Relaxed structures: Pm-3m ThTe(110) on P63/mmc CuScO2(11-20)

3 cells of ThTe(110) on 1 of CuScO2(11-20), with [1-10] along [1-100]; the film is strained by +2.1% and −1.5% in the plane and +0.0% along its normal. The learned potential PET-MAD placed the film on the substrate, for up to three pairs of terminations. DFT then relaxed up to 6 Å on each side of the interface, with the rest of the substrate held and the rest of the film rigid, and the same atoms of each slab alone.

The interface (24 Cu, 48 O, 24 Sc, 15 Te and 15 Th atoms), relaxed in r2SCAN+rVV10:
126
Lattice="5.5636 0 0 0 11.3781 0 0 0 44.8" pbc="T T F"
O 1.075 1.029 7.019
O 1.072 4.646 7.028
O 4.488 6.72 7.022
O 4.487 10.335 7.028
Sc 2.779 5.684 7.138
Sc 2.78 11.372 7.138
Cu 1.067 2.837 7.159
Cu 4.499 8.527 7.162
Sc 5.561 5.685 8.452
Sc 5.562 11.375 8.45
O 3.709 1.027 8.567
Cu 3.661 2.841 8.621
O 3.707 4.657 8.572
O 1.852 6.717 8.569
Cu 1.897 8.531 8.622
O 1.853 10.347 8.572
Cu 0.94 2.843 10.138
Cu 4.628 8.533 10.137
Sc 2.781 0.001 10.208
O 0.929 1.013 10.157
O 0.928 4.675 10.159
Sc 2.781 5.688 10.208
O 4.634 6.702 10.158
O 4.635 10.365 10.158
Sc 0 0 11.752
O 3.709 1.02 11.752
Cu 3.709 2.845 11.752
O 3.709 4.669 11.752
Sc 0 5.689 11.752
O 1.855 6.709 11.752
Cu 1.855 8.534 11.752
O 1.855 10.358 11.752
Sc 2.782 0 13.358
O 0.927 1.02 13.358
Cu 0.927 2.845 13.358
O 0.927 4.669 13.358
Sc 2.782 5.689 13.358
O 4.636 6.709 13.358
Cu 4.636 8.534 13.358
O 4.636 10.358 13.358
Sc 0 0 14.964
O 3.709 1.02 14.964
Cu 3.709 2.845 14.964
O 3.709 4.669 14.964
Sc 0 5.689 14.964
O 1.855 6.709 14.964
Cu 1.855 8.534 14.964
O 1.855 10.358 14.964
Sc 2.782 0 16.57
O 0.927 1.02 16.57
Cu 0.927 2.845 16.57
O 0.927 4.669 16.57
Sc 2.782 5.689 16.57
O 4.636 6.709 16.57
Cu 4.636 8.534 16.57
O 4.636 10.358 16.57
Sc 0 0 18.176
O 3.709 1.02 18.176
Cu 3.709 2.845 18.176
O 3.709 4.669 18.176
Sc 0 5.689 18.176
O 1.855 6.709 18.176
Cu 1.855 8.534 18.176
O 1.855 10.358 18.176
Sc 2.783 -0.001 19.768
O 0.93 1.03 19.761
Cu 0.916 2.85 19.763
O 0.925 4.67 19.788
Sc 2.782 5.69 19.797
O 4.639 6.709 19.786
Cu 4.649 8.529 19.762
O 4.636 10.348 19.761
Sc 0.002 0 21.335
O 3.721 1.026 21.35
O 3.713 4.685 21.411
Sc 0.001 5.691 21.362
O 1.853 6.697 21.413
O 1.847 10.355 21.356
Cu 3.753 2.853 21.483
Cu 1.817 8.528 21.482
O 0.901 1.032 22.947
O 4.66 10.351 22.947
Sc 2.784 0.011 22.967
Cu 0.844 2.849 22.963
O 0.927 4.672 23.013
O 4.634 6.712 23.008
Cu 4.714 8.534 22.963
Sc 2.783 5.686 23.064
Cu 3.851 2.734 24.177
Cu 1.725 8.651 24.193
Sc 0.001 5.698 24.481
Sc 0.002 11.376 24.472
O 3.704 0.916 24.571
O 3.728 4.558 24.589
O 1.844 6.827 24.586
O 1.871 10.469 24.568
Th 2.79 11.371 26.663
Te 0.167 1.954 26.83
Th 2.938 3.869 26.841
Th 2.651 7.489 26.841
Te 5.416 9.406 26.827
Te 0.016 5.677 27.218
Te 2.827 1.872 29.511
Te 2.763 9.488 29.511
Th 0.012 11.368 29.53
Th 0.039 3.733 29.625
Te 2.796 5.68 29.613
Th 5.552 7.626 29.623
Te 0.015 1.887 32.291
Th 2.797 3.783 32.291
Te 0.015 5.68 32.291
Th 2.797 7.576 32.291
Te 0.015 9.472 32.291
Th 2.797 11.369 32.291
Te 2.793 1.888 34.963
Th 0.016 3.79 35.029
Te 2.793 5.681 34.963
Th 0.016 7.583 35.029
Te 2.793 9.474 34.963
Th 0.016 11.376 35.029
Th 2.791 3.787 37.498
Th 2.791 7.58 37.498
Th 2.791 11.373 37.498
Te 0.013 1.893 37.814
Te 0.013 5.686 37.814
Te 0.013 9.479 37.814

The strained slab of Pm-3m ThTe(110) alone (15 Te and 15 Th atoms), relaxed in r2SCAN+rVV10:
30
Lattice="5.5636 0 0 0 11.3781 0 0 0 25.6" pbc="T T F"
Te 0.023 1.884 7.288
Te 0.022 5.677 7.288
Te 0.023 9.469 7.288
Th 2.799 3.78 7.552
Th 2.8 7.573 7.552
Th 2.802 11.366 7.552
Th 0.023 3.779 10.036
Th 0.023 7.572 10.036
Th 0.024 11.365 10.036
Te 2.805 1.883 10.1
Te 2.805 5.676 10.1
Te 2.805 9.469 10.1
Te 0.023 1.882 12.799
Th 2.805 3.779 12.799
Te 0.023 5.675 12.799
Th 2.805 7.571 12.799
Te 0.023 9.467 12.799
Th 2.805 11.364 12.799
Te 2.802 1.883 15.472
Th 0.024 3.785 15.537
Te 2.802 5.676 15.472
Th 0.024 7.578 15.537
Te 2.802 9.469 15.472
Th 0.024 11.371 15.537
Th 2.799 3.782 18.006
Th 2.799 7.575 18.006
Th 2.799 11.368 18.006
Te 0.022 1.888 18.322
Te 0.022 5.681 18.322
Te 0.022 9.474 18.322
